Relaxed structures: Fd-3m HfMo2(100) on C2/m CoGe(001)

3 cells of HfMo2(100) on 4 of CoGe(001), with [001] along [010]; the film is strained by +2.2% and −1.7% in the plane and −0.2% along its normal. The learned potential PET-MAD placed the film on the substrate, for up to three pairs of terminations. DFT then relaxed up to 6 Å on each side of the interface, with the rest of the substrate held and the rest of the film rigid, and the same atoms of each slab alone.

The interface (48 Co, 48 Ge, 21 Hf and 42 Mo atoms), relaxed in r2SCAN+rVV10:
159
Lattice="7.408 0 0 -3.704 11.5548 0 0 0 40.32" pbc="T T F"
Ge -0.003 0.101 7.128
Ge 3.701 0.101 7.128
Ge -1.855 5.878 7.128
Ge 1.849 5.878 7.128
Ge 1.85 3.228 7.694
Ge 5.554 3.228 7.694
Ge -0.002 9.005 7.694
Ge 3.702 9.005 7.694
Co -0.002 4.593 7.878
Co 3.702 4.593 7.878
Co -1.854 10.37 7.878
Co 1.85 10.37 7.878
Co -0.003 2.03 8.419
Co 3.701 2.03 8.419
Co -1.855 7.808 8.419
Co 1.849 7.808 8.419
Ge 1.85 1.048 9.531
Ge 5.554 1.048 9.531
Co 1.85 5.393 9.485
Co 5.554 5.393 9.485
Ge -0.002 6.825 9.531
Ge 3.702 6.825 9.531
Co -0.002 11.17 9.485
Co 3.702 11.17 9.485
Ge -0.004 3.908 10.132
Ge 3.7 3.908 10.132
Ge -1.856 9.686 10.132
Ge 1.848 9.686 10.132
Co -0.001 1.654 10.917
Co 3.703 1.654 10.917
Co -1.853 7.431 10.917
Co 1.851 7.431 10.917
Ge 1.851 5.138 11.855
Ge 5.555 5.138 11.855
Ge -0.001 10.916 11.855
Ge 3.703 10.916 11.855
Ge 1.852 2.197 12.302
Ge 5.556 2.197 12.302
Ge 0 7.974 12.302
Ge 3.704 7.974 12.302
Co 0 3.623 12.514
Co 3.704 3.623 12.514
Co -1.852 9.4 12.514
Co 1.852 9.4 12.514
Co 0 1.212 13.349
Co 3.704 1.212 13.349
Co -1.852 6.99 13.349
Co 1.852 6.99 13.349
Co 1.852 4.579 14.184
Co 5.556 4.579 14.184
Co 0 10.357 14.184
Co 3.704 10.357 14.184
Ge 1.852 0.228 14.397
Ge 5.556 0.228 14.397
Ge 0 6.005 14.397
Ge 3.704 6.005 14.397
Ge 0 3.079 14.877
Ge 3.704 3.079 14.877
Ge -1.852 8.856 14.877
Ge 1.852 8.856 14.877
Co 3.705 0.803 15.725
Co 0 0.771 15.751
Co -1.84 6.571 15.776
Co 1.822 6.585 15.784
Ge -0.045 10.057 16.603
Ge 3.76 10.092 16.634
Ge 5.583 4.32 16.677
Ge 1.814 4.351 16.653
Ge 1.849 1.36 17.003
Ge 5.566 1.376 17.016
Ge 3.681 7.063 17.067
Ge -0.009 7.211 17.112
Co -0.01 2.812 17.23
Co 3.714 2.834 17.252
Co -1.928 8.589 17.304
Co 1.925 8.666 17.33
Co 3.731 0.398 18.095
Co 0.02 0.426 18.236
Co -1.819 6.174 18.224
Co 1.726 6.235 18.288
Ge 1.879 10.757 18.774
Co 1.837 3.853 18.974
Co -0.115 9.504 19.023
Ge 3.683 5.265 19.114
Co 5.537 3.81 19.22
Ge -1.78 11.168 19.169
Co 3.818 9.622 19.288
Ge 3.467 2.218 19.506
Ge 0.026 2.369 19.47
Ge -0.062 5.302 19.538
Ge 2.155 8.033 19.6
Ge -1.975 8.008 19.663
Co 4.101 0.118 20.452
Co 5.138 6.026 20.843
Co 1.526 9.847 20.956
Mo 2.027 5.696 21.144
Mo -3.534 11.517 21.129
Mo 5.589 1.903 21.218
Co 1.377 2.84 21.212
Mo 0.225 7.509 21.229
Mo -1.484 9.9 21.341
Mo 3.901 3.795 21.396
Hf 3.232 8.495 22.129
Hf -0.647 4.622 22.25
Hf 2.88 1.008 22.361
Mo -1.571 7.582 23.089
Mo 0.268 9.475 23.146
Mo 2.064 11.431 23.08
Mo 0.172 1.798 23.22
Mo 3.964 5.678 23.184
Mo 2.075 3.803 23.332
Hf 1.171 6.645 24.038
Hf 4.848 2.791 24.121
Hf -2.564 10.498 24.076
Mo -1.606 5.68 25.047
Mo 3.954 7.608 25.011
Mo 2.104 9.512 25
Mo 0.242 11.433 25.029
Mo 2.064 1.802 25.099
Mo 0.213 3.745 25.076
Hf 6.694 0.827 25.971
Hf 3.018 4.726 25.996
Hf -0.684 8.556 25.957
Mo 3.936 1.812 26.918
Mo 5.788 3.739 26.918
Mo 0.232 5.663 26.918
Mo 2.084 7.59 26.918
Mo 3.936 9.515 26.918
Mo -1.62 11.442 26.918
Hf 1.159 2.775 27.857
Hf 4.863 6.627 27.857
Hf 1.159 10.479 27.857
Mo 5.791 1.814 28.792
Mo 3.936 3.732 28.791
Mo 2.087 5.666 28.792
Mo 0.232 7.583 28.791
Mo -1.617 9.518 28.792
Mo -3.472 11.435 28.791
Hf 3.013 0.853 29.729
Hf -0.691 4.704 29.729
Hf 3.013 8.556 29.729
Mo 0.244 1.806 30.639
Mo 2.082 3.751 30.649
Mo 3.948 5.657 30.639
Mo -1.622 7.603 30.649
Mo 0.244 9.509 30.639
Mo 2.082 11.454 30.649
Hf 4.873 2.783 31.558
Hf 1.169 6.635 31.558
Hf -2.535 10.486 31.558
Mo 2.131 1.751 32.48
Mo 0.207 3.805 32.478
Mo -1.573 5.603 32.48
Mo 3.911 7.657 32.478
Mo 2.131 9.454 32.48
Mo 0.207 11.508 32.478
Hf 6.742 0.873 33.222
Hf 3.038 4.724 33.222
Hf -0.665 8.576 33.222

The strained slab of Fd-3m HfMo2(100) alone (21 Hf and 42 Mo atoms), relaxed in r2SCAN+rVV10:
63
Lattice="7.408 0 0 -3.704 11.5548 0 0 0 25.6" pbc="T T F"
Mo 5.625 1.979 6.881
Mo 0.309 7.394 6.881
Mo 4.028 3.507 6.962
Mo 1.906 5.865 6.962
Mo -1.671 9.537 7.033
Mo -3.508 11.391 7.033
Hf 2.975 0.812 7.791
Hf -0.738 4.688 7.781
Hf 2.958 8.562 7.791
Mo 2.033 3.709 8.641
Mo 3.901 5.664 8.641
Mo 0.213 1.818 8.65
Mo -1.688 7.555 8.65
Mo 0.188 9.51 8.666
Mo 2.041 11.417 8.666
Hf -2.59 10.464 9.634
Hf 4.822 2.757 9.651
Hf 1.111 6.615 9.651
Mo 0.19 3.727 10.548
Mo -1.665 5.646 10.548
Mo 2.052 1.798 10.565
Mo 3.881 7.575 10.566
Mo 2.039 9.502 10.565
Mo 0.19 11.425 10.565
Hf 6.675 0.842 11.51
Hf 2.967 4.686 11.502
Hf -0.741 8.53 11.51
Mo 3.893 1.797 12.438
Mo 5.744 3.724 12.437
Mo 0.189 5.648 12.438
Mo 2.04 7.575 12.437
Mo 3.893 9.5 12.438
Mo -1.664 11.427 12.437
Hf 1.116 2.76 13.377
Hf 4.82 6.612 13.377
Hf 1.116 10.464 13.377
Mo 5.748 1.799 14.311
Mo 3.893 3.717 14.311
Mo 2.044 5.651 14.311
Mo 0.189 7.569 14.311
Mo -1.66 9.503 14.311
Mo -3.515 11.42 14.311
Hf 2.97 0.838 15.248
Hf -0.734 4.689 15.248
Hf 2.97 8.541 15.248
Mo 0.201 1.791 16.159
Mo 2.039 3.736 16.169
Mo 3.905 5.642 16.159
Mo -1.665 7.588 16.169
Mo 0.201 9.494 16.159
Mo 2.039 11.44 16.169
Hf 4.83 2.768 17.078
Hf 1.126 6.62 17.078
Hf -2.578 10.472 17.078
Mo 2.087 1.736 18
Mo 0.164 3.79 17.998
Mo -1.617 5.588 18
Mo 3.868 7.642 17.998
Mo 2.087 9.44 18
Mo 0.164 11.494 17.998
Hf 6.699 0.858 18.742
Hf 2.995 4.71 18.742
Hf -0.709 8.561 18.742

The interface (48 Co, 48 Ge, 21 Hf and 42 Mo atoms), relaxed in r2SCAN+rVV10:
159
Lattice="7.408 0 0 -3.704 11.5548 0 0 0 40.32" pbc="T T F"
Ge -0.003 0.101 7.153
Ge 3.701 0.101 7.153
Ge -1.855 5.878 7.153
Ge 1.849 5.878 7.153
Ge 1.85 3.228 7.719
Ge 5.554 3.228 7.719
Ge -0.002 9.005 7.719
Ge 3.702 9.005 7.719
Co -0.002 4.593 7.903
Co 3.702 4.593 7.903
Co -1.854 10.37 7.903
Co 1.85 10.37 7.903
Co -0.003 2.03 8.444
Co 3.701 2.03 8.444
Co -1.855 7.808 8.444
Co 1.849 7.808 8.444
Co 1.85 5.393 9.51
Co 5.554 5.393 9.51
Co -0.002 11.17 9.51
Co 3.702 11.17 9.51
Ge 1.85 1.048 9.556
Ge 5.554 1.048 9.556
Ge -0.002 6.825 9.556
Ge 3.702 6.825 9.556
Ge -0.004 3.908 10.156
Ge 3.7 3.908 10.156
Ge -1.856 9.686 10.156
Ge 1.848 9.686 10.156
Co -0.001 1.654 10.942
Co 3.703 1.654 10.942
Co -1.853 7.431 10.942
Co 1.851 7.431 10.942
Ge 1.851 5.138 11.88
Ge 5.555 5.138 11.88
Ge -0.001 10.916 11.88
Ge 3.703 10.916 11.88
Ge 1.852 2.197 12.326
Ge 5.556 2.197 12.326
Ge 0 7.974 12.326
Ge 3.704 7.974 12.326
Co 0 3.623 12.539
Co 3.704 3.623 12.539
Co -1.852 9.4 12.539
Co 1.852 9.4 12.539
Co 0 1.212 13.374
Co 3.704 1.212 13.374
Co -1.852 6.99 13.374
Co 1.852 6.99 13.374
Co 1.852 4.579 14.209
Co 5.556 4.579 14.209
Co 0 10.357 14.209
Co 3.704 10.357 14.209
Ge 1.852 0.228 14.422
Ge 5.556 0.228 14.422
Ge 0 6.005 14.422
Ge 3.704 6.005 14.422
Ge 0 3.079 14.902
Ge 3.704 3.079 14.902
Ge -1.852 8.856 14.902
Ge 1.852 8.856 14.902
Co -0.012 0.825 15.811
Co 3.693 0.774 15.835
Co -1.837 6.588 15.783
Co 1.851 6.599 15.758
Ge 1.896 4.341 16.583
Ge 5.523 4.294 16.591
Ge 3.754 10.069 16.617
Ge -0.069 10.124 16.656
Ge 3.708 7.171 17.015
Ge 0.022 7.087 17.149
Ge 1.835 1.415 17.191
Ge 5.536 1.4 17.208
Co 3.696 2.836 17.243
Co -0.002 2.913 17.34
Co -1.797 8.643 17.326
Co 1.799 8.661 17.262
Co 0.064 0.337 18.24
Co -1.938 6.09 18.191
Co 1.977 6.154 18.176
Co 3.576 0.452 18.44
Ge 1.902 10.603 18.592
Co 5.427 3.471 18.943
Co 1.965 3.642 18.867
Ge -0.022 4.902 18.874
Co 3.747 8.437 19.031
Co 0.012 9.439 19.067
Ge -2.047 10.414 19.186
Ge 3.799 5.09 19.424
Ge -1.374 7.721 19.652
Ge 6.656 1.725 19.842
Ge 3.42 2.295 20.135
Co 1.486 0.978 20.314
Ge 1.73 8.42 20.294
Co 1.792 5.706 20.389
Co 3.325 10.483 20.485
Co -1.536 5.397 20.678
Hf 0.579 11.308 21.062
Hf 0.622 3.686 21.31
Hf 4.058 7.428 21.388
Mo 5.242 2.799 21.947
Mo -0.415 8.502 21.929
Mo 3.421 4.573 22.049
Mo -2.217 10.445 22.052
Mo 7.123 0.778 22.177
Mo 1.289 6.683 22.367
Hf 2.499 1.754 22.983
Hf 2.41 9.514 23.058
Hf -1.319 5.608 23.166
Mo 5.205 0.81 23.923
Mo -0.342 10.438 23.907
Mo -0.332 2.721 23.988
Mo 1.525 4.619 24.003
Mo 3.327 6.566 24.039
Mo -2.221 8.514 23.971
Hf 4.3 3.668 24.898
Hf -3.102 11.395 24.898
Hf 0.556 7.575 24.96
Mo 3.372 0.796 25.833
Mo 1.492 10.451 25.838
Mo 1.531 2.71 25.854
Mo -0.342 4.63 25.878
Mo 5.204 6.591 25.875
Mo 3.354 8.535 25.866
Hf 6.141 1.767 26.793
Hf 2.437 5.618 26.793
Hf -1.267 9.47 26.793
Mo 1.51 0.805 27.731
Mo 3.363 2.729 27.731
Mo 5.214 4.656 27.731
Mo -0.341 6.581 27.731
Mo 1.51 8.508 27.731
Mo 3.363 10.432 27.731
Hf 0.588 3.694 28.664
Hf 4.292 7.546 28.664
Hf 0.588 11.398 28.664
Mo 7.066 0.798 29.611
Mo 5.221 2.734 29.606
Mo 3.362 4.649 29.611
Mo 1.517 6.586 29.606
Mo -0.342 8.501 29.611
Mo -2.187 10.437 29.606
Hf 2.44 1.769 30.51
Hf -1.264 5.62 30.51
Hf 2.44 9.472 30.51
Mo 5.212 0.815 31.487
Mo -0.339 2.724 31.486
Mo 1.508 4.667 31.487
Mo 3.365 6.575 31.486
Mo -2.196 8.518 31.487
Mo -0.339 10.427 31.486
Hf 4.297 3.702 32.341
Hf 0.593 7.554 32.341
Hf -3.111 11.405 32.341
Mo 3.292 0.963 33.216
Mo 1.625 2.559 33.2
Mo -0.412 4.814 33.216
Mo 5.329 6.41 33.2
Mo 3.292 8.666 33.216
Mo 1.625 10.262 33.2

The strained slab of Fd-3m HfMo2(100) alone (21 Hf and 42 Mo atoms), relaxed in r2SCAN+rVV10:
63
Lattice="7.408 0 0 -3.704 11.5548 0 0 0 25.6" pbc="T T F"
Hf 0.584 3.724 6.906
Hf 4.216 7.536 6.907
Hf 0.551 11.412 6.904
Mo 7.087 0.741 7.626
Mo 5.178 2.785 7.64
Mo -0.381 8.485 7.641
Mo -2.282 10.518 7.619
Mo 3.408 4.583 7.675
Mo 1.393 6.676 7.678
Hf 2.403 1.767 8.596
Hf -1.304 5.629 8.585
Hf 2.399 9.491 8.596
Mo 1.485 4.67 9.442
Mo 3.315 6.589 9.441
Mo 5.19 0.809 9.456
Mo -0.381 2.737 9.454
Mo -2.227 8.521 9.456
Mo -0.388 10.45 9.458
Hf 4.258 3.698 10.407
Hf 0.543 7.56 10.406
Hf -3.155 11.405 10.397
Mo 3.331 0.808 11.346
Mo 1.468 2.748 11.341
Mo -0.37 4.66 11.342
Mo 5.171 6.596 11.343
Mo 3.335 8.509 11.341
Mo 1.47 10.448 11.347
Hf 6.105 1.776 12.274
Hf 2.401 5.628 12.274
Hf -1.303 9.479 12.274
Mo 1.474 0.814 13.212
Mo 3.327 2.739 13.212
Mo 5.178 4.666 13.212
Mo -0.377 6.59 13.212
Mo 1.474 8.517 13.212
Mo 3.327 10.442 13.212
Hf 0.552 3.704 14.145
Hf 4.256 7.555 14.145
Hf 0.552 11.407 14.145
Mo 7.03 0.807 15.092
Mo 5.185 2.744 15.087
Mo 3.326 4.659 15.092
Mo 1.481 6.595 15.087
Mo -0.378 8.511 15.092
Mo -2.223 10.447 15.087
Hf 2.405 1.778 15.991
Hf -1.299 5.63 15.991
Hf 2.405 9.481 15.991
Mo 5.176 0.825 16.967
Mo -0.375 2.733 16.967
Mo 1.472 4.676 16.967
Mo 3.329 6.584 16.967
Mo -2.232 8.528 16.967
Mo -0.375 10.436 16.967
Hf 4.262 3.712 17.821
Hf 0.558 7.563 17.821
Hf -3.146 11.415 17.821
Mo 3.257 0.972 18.697
Mo 1.589 2.568 18.68
Mo -0.447 4.824 18.697
Mo 5.293 6.42 18.68
Mo 3.257 8.675 18.697
Mo 1.589 10.271 18.68

The interface (48 Co, 48 Ge, 21 Hf and 42 Mo atoms), relaxed in r2SCAN+rVV10:
159
Lattice="7.408 0 0 -3.704 11.5548 0 0 0 40.32" pbc="T T F"
Ge -0.003 0.101 6.978
Ge 3.701 0.101 6.978
Ge -1.855 5.878 6.978
Ge 1.849 5.878 6.978
Ge 1.85 3.228 7.544
Ge 5.554 3.228 7.544
Ge -0.002 9.005 7.544
Ge 3.702 9.005 7.544
Co -0.002 4.593 7.727
Co 3.702 4.593 7.727
Co -1.854 10.37 7.727
Co 1.85 10.37 7.727
Co -0.003 2.03 8.269
Co 3.701 2.03 8.269
Co -1.855 7.808 8.269
Co 1.849 7.808 8.269
Co 1.85 5.393 9.335
Co 5.554 5.393 9.335
Co -0.002 11.17 9.335
Co 3.702 11.17 9.335
Ge 1.85 1.048 9.38
Ge 5.554 1.048 9.38
Ge -0.002 6.825 9.38
Ge 3.702 6.825 9.38
Ge -0.004 3.908 9.981
Ge 3.7 3.908 9.981
Ge -1.856 9.686 9.981
Ge 1.848 9.686 9.981
Co -0.001 1.654 10.767
Co 3.703 1.654 10.767
Co -1.853 7.431 10.767
Co 1.851 7.431 10.767
Ge 1.851 5.138 11.704
Ge 5.555 5.138 11.704
Ge -0.001 10.916 11.704
Ge 3.703 10.916 11.704
Ge 1.852 2.197 12.151
Ge 5.556 2.197 12.151
Ge 0 7.974 12.151
Ge 3.704 7.974 12.151
Co 0 3.623 12.364
Co 3.704 3.623 12.364
Co -1.852 9.4 12.364
Co 1.852 9.4 12.364
Co 0 1.212 13.198
Co 3.704 1.212 13.198
Co -1.852 6.99 13.198
Co 1.852 6.99 13.198
Co 1.852 4.579 14.033
Co 5.556 4.579 14.033
Co 0 10.357 14.033
Co 3.704 10.357 14.033
Ge 1.852 0.228 14.246
Ge 5.556 0.228 14.246
Ge 0 6.005 14.246
Ge 3.704 6.005 14.246
Ge 0 3.079 14.727
Ge 3.704 3.079 14.727
Ge -1.852 8.856 14.727
Ge 1.852 8.856 14.727
Co -1.815 6.592 15.582
Co 1.837 6.577 15.575
Co 0.001 0.794 15.711
Co 3.67 0.784 15.761
Ge 1.802 4.253 16.348
Ge 5.597 4.3 16.357
Ge 0.085 10.053 16.399
Ge 3.666 10.106 16.511
Ge 3.748 7.033 16.871
Ge 0.007 7.197 16.903
Ge 5.517 1.382 17.072
Ge 1.819 1.509 17.13
Co 3.759 2.999 17.054
Co 1.993 8.527 17.1
Co -1.917 8.645 17.123
Co -0.099 2.896 17.202
Co 1.704 5.948 17.938
Co -1.675 6.011 18.012
Co -0.026 0.367 18.267
Ge 3.709 4.936 18.502
Ge -1.651 10.765 18.465
Co 0.135 9.138 18.617
Co 3.583 1.191 18.743
Co 1.909 3.432 18.79
Ge -0.024 4.686 18.944
Co 3.713 9.413 18.942
Ge 1.613 11.02 18.924
Co 5.38 3.346 19.041
Ge 2.189 7.635 19.372
Ge -1.792 7.869 19.41
Ge 6.696 1.833 20.058
Mo 1.69 1.116 20.445
Co 2.415 5.586 20.361
Co -1.49 9.933 20.544
Ge 3.36 3.092 20.641
Mo 5.243 5.381 20.616
Co -0.021 6.634 20.574
Mo 1.297 9.369 20.816
Co 3.365 10.934 20.784
Hf 4.319 0.397 21.53
Hf 0.675 4.09 21.544
Hf 4.107 8.179 21.585
Mo 5.326 3.267 22.361
Mo 1.497 7.087 22.423
Mo -0.243 1.309 22.521
Mo 3.463 5.14 22.498
Mo -0.378 9.001 22.567
Mo -2.204 11.016 22.553
Hf 2.523 2.271 23.388
Hf -1.209 6.123 23.364
Hf 2.434 10.032 23.452
Mo 5.279 1.371 24.338
Mo 1.578 5.175 24.323
Mo -0.261 3.28 24.35
Mo 3.386 7.117 24.361
Mo -2.171 9.027 24.374
Mo -0.295 10.989 24.394
Hf 0.626 0.388 25.307
Hf 4.361 4.228 25.263
Hf 0.623 8.053 25.281
Mo 3.42 1.354 26.212
Mo 1.571 3.26 26.231
Mo -0.29 5.187 26.206
Mo -2.151 7.104 26.228
Mo 3.398 9.037 26.228
Mo 1.555 10.978 26.244
Hf 6.193 2.304 27.17
Hf 2.489 6.155 27.17
Hf -1.215 10.007 27.17
Mo 1.562 1.342 28.108
Mo 3.415 3.266 28.108
Mo 5.266 5.193 28.108
Mo -0.289 7.118 28.108
Mo 1.562 9.045 28.108
Mo 3.415 10.969 28.108
Hf 4.347 0.373 29.034
Hf 0.643 4.225 29.034
Hf 4.347 8.077 29.034
Mo 5.275 3.27 29.941
Mo 1.571 7.122 29.941
Mo -2.133 10.973 29.941
Mo -0.294 1.344 30.008
Mo 3.41 5.195 30.008
Mo -0.294 9.047 30.008
Hf 2.493 2.298 30.895
Hf -1.211 6.15 30.895
Hf 2.493 10.002 30.895
Mo 5.238 1.342 31.852
Mo -0.293 3.273 31.884
Mo 1.534 5.194 31.852
Mo 3.411 7.125 31.884
Mo -2.17 9.045 31.852
Mo -0.293 10.976 31.884
Hf 0.673 0.332 32.605
Hf 4.377 4.184 32.605
Hf 0.673 8.035 32.605
Mo 3.424 1.317 33.377
Mo -0.28 5.169 33.377
Mo 3.424 9.021 33.377

The strained slab of Fd-3m HfMo2(100) alone (21 Hf and 42 Mo atoms), relaxed in r2SCAN+rVV10:
63
Lattice="7.408 0 0 -3.704 11.5548 0 0 0 25.6" pbc="T T F"
Mo 1.603 1.347 6.533
Mo 5.307 5.198 6.533
Mo 1.602 9.05 6.533
Hf 4.355 0.349 7.327
Hf 0.651 4.2 7.327
Hf 4.355 8.052 7.327
Mo -0.212 1.393 8.101
Mo 5.34 3.345 8.061
Mo 3.492 5.245 8.101
Mo 1.636 7.197 8.061
Mo -0.212 9.097 8.101
Mo -2.068 11.048 8.061
Hf 2.534 2.321 9.059
Hf -1.17 6.173 9.059
Hf 2.534 10.024 9.059
Mo 5.318 1.363 9.926
Mo 1.614 5.215 9.926
Mo -2.09 9.066 9.926
Mo -0.258 3.286 10.022
Mo 3.446 7.138 10.022
Mo -0.258 10.99 10.022
Hf 0.678 0.401 10.912
Hf 4.382 4.253 10.912
Hf 0.678 8.104 10.912
Mo 3.473 1.369 11.84
Mo -0.231 5.221 11.84
Mo 3.473 9.072 11.84
Mo 1.613 3.294 11.862
Mo -2.091 7.145 11.862
Mo 1.613 10.997 11.862
Hf 6.248 2.333 12.798
Hf 2.544 6.184 12.798
Hf -1.16 10.036 12.798
Mo 1.617 1.37 13.736
Mo 3.47 3.295 13.736
Mo 5.321 5.222 13.736
Mo -0.234 7.147 13.736
Mo 1.617 9.074 13.736
Mo 3.47 10.998 13.736
Hf 4.402 0.402 14.662
Hf 0.698 4.254 14.662
Hf 4.402 8.105 14.662
Mo -0.239 1.372 15.635
Mo 5.33 3.299 15.569
Mo 3.465 5.224 15.635
Mo 1.626 7.15 15.569
Mo -0.239 9.075 15.635
Mo -2.078 11.002 15.569
Hf 2.547 2.327 16.523
Hf -1.156 6.179 16.523
Hf 2.548 10.03 16.523
Mo 5.293 1.371 17.48
Mo -0.238 3.302 17.512
Mo 1.589 5.222 17.48
Mo 3.466 7.154 17.512
Mo -2.115 9.074 17.48
Mo -0.238 11.005 17.512
Hf 0.728 0.361 18.232
Hf 4.432 4.212 18.232
Hf 0.728 8.064 18.232
Mo 3.479 1.346 19.005
Mo -0.225 5.198 19.005
Mo 3.479 9.049 19.005
